Relaxed structures: KNbO3/K0.5Na0.5SbO3 on K0.5Na0.5SbO3(001)

Each layer is strained to the substrate's lattice, and an alloy is one ordered cell. In a superlattice, the layers' middles were held while the interfaces relaxed.

A superlattice of the two layers (K18Na6Nb13O72Sb11), relaxed in r2SCAN:
120
Lattice="5.516 0 0 0 5.516 0 0 0 47.8363" pbc="T T T"
O 4.173 4.111 0.079
K 2.788 5.497 1.919
O 0.096 0.198 1.956
Na 0.045 2.7 1.97
O 2.632 2.67 1.97
O 4.356 3.924 3.681
O 3.969 1.206 3.928
Sb 2.766 2.762 3.937
O 1.553 4.308 3.905
Sb 5.515 5.512 3.924
O 1.168 1.592 4.16
K 2.711 0.045 5.89
Na 5.458 2.815 5.886
O 3.014 2.901 5.896
O 5.382 5.257 5.893
O 1.177 1.581 7.576
Sb 0 0 7.858
O 3.977 1.219 7.859
Sb 2.758 2.758 7.858
O 1.539 4.297 7.858
O 4.339 3.935 8.141
O 0.147 0.266 9.823
O 2.491 2.611 9.823
Na 0.059 2.701 9.823
K 2.802 5.471 9.823
O 4.339 3.935 11.505
Sb 0 0 11.788
O 3.977 1.219 11.787
Sb 2.758 2.758 11.788
O 1.539 4.297 11.788
O 1.177 1.581 12.07
K 2.714 0.045 13.752
Na 5.457 2.815 13.752
O 3.025 2.905 13.752
O 5.369 5.25 13.752
O 1.176 1.583 15.445
O 3.974 1.215 15.718
Sb 2.76 2.759 15.719
O 1.545 4.301 15.721
Sb 0 5.515 15.719
O 4.344 3.931 15.999
O 0.132 0.252 17.687
O 2.51 2.623 17.687
Na 0.061 2.699 17.698
K 2.806 5.472 17.694
O 4.356 3.919 19.435
Sb 0.004 0.003 19.655
O 3.962 1.206 19.681
Sb 2.754 2.756 19.656
O 1.555 4.315 19.67
O 1.162 1.597 19.893
O 2.891 2.848 21.63
Na 5.462 2.766 21.624
O 5.436 5.383 21.629
K 2.73 0.02 21.684
O 1.322 1.454 23.529
O 4.139 1.402 23.63
Nb 2.75 2.727 23.625
O 1.413 4.192 23.646
Nb 5.501 5.474 23.626
O 4.137 4.155 23.711
O 0.026 0.029 25.641
K 2.756 0.001 25.647
O 2.731 2.726 25.638
K 5.513 2.761 25.638
O 4.146 4.111 27.638
Nb 0.001 0.045 27.658
O 1.398 1.346 27.681
O 4.125 1.352 27.662
Nb 2.756 2.799 27.66
O 1.359 4.104 27.659
K 2.757 0.007 29.681
K 0 2.765 29.679
O 2.763 2.76 29.677
O 5.511 5.508 29.679
Nb 0 0 31.697
O 1.375 1.383 31.696
O 4.133 1.375 31.698
Nb 2.758 2.758 31.697
O 1.383 4.141 31.696
O 4.141 4.133 31.698
O 0.001 0 33.715
K 2.758 0 33.715
K 0 2.758 33.715
O 2.757 2.758 33.715
Nb 0 0 35.732
O 1.375 1.383 35.733
O 4.133 1.375 35.731
Nb 2.758 2.758 35.732
O 1.383 4.141 35.733
O 4.141 4.133 35.731
K 2.758 0 37.749
O 5.515 0 37.749
K 0 2.758 37.749
O 2.759 2.758 37.749
Nb 5.476 0.004 39.751
O 1.408 1.36 39.761
O 4.169 1.391 39.766
Nb 2.717 2.761 39.782
O 4.169 4.123 39.77
O 1.405 4.151 39.766
O 0.007 0.008 41.796
K 2.76 0.002 41.78
K 0.001 2.759 41.781
O 2.755 2.752 41.77
O 1.357 1.392 43.813
O 4.111 1.37 43.794
Nb 2.803 2.762 43.815
O 1.351 4.119 43.788
O 4.106 4.154 43.768
Nb 0.042 5.515 43.781
K 2.766 0.001 45.8
K 0.009 2.757 45.805
O 2.782 2.792 45.807
O 5.488 5.483 45.811
O 1.379 1.385 47.725
Sb 0.008 0 47.805
O 4.143 1.38 47.807
Nb 2.755 2.747 47.829
O 1.387 4.142 47.826
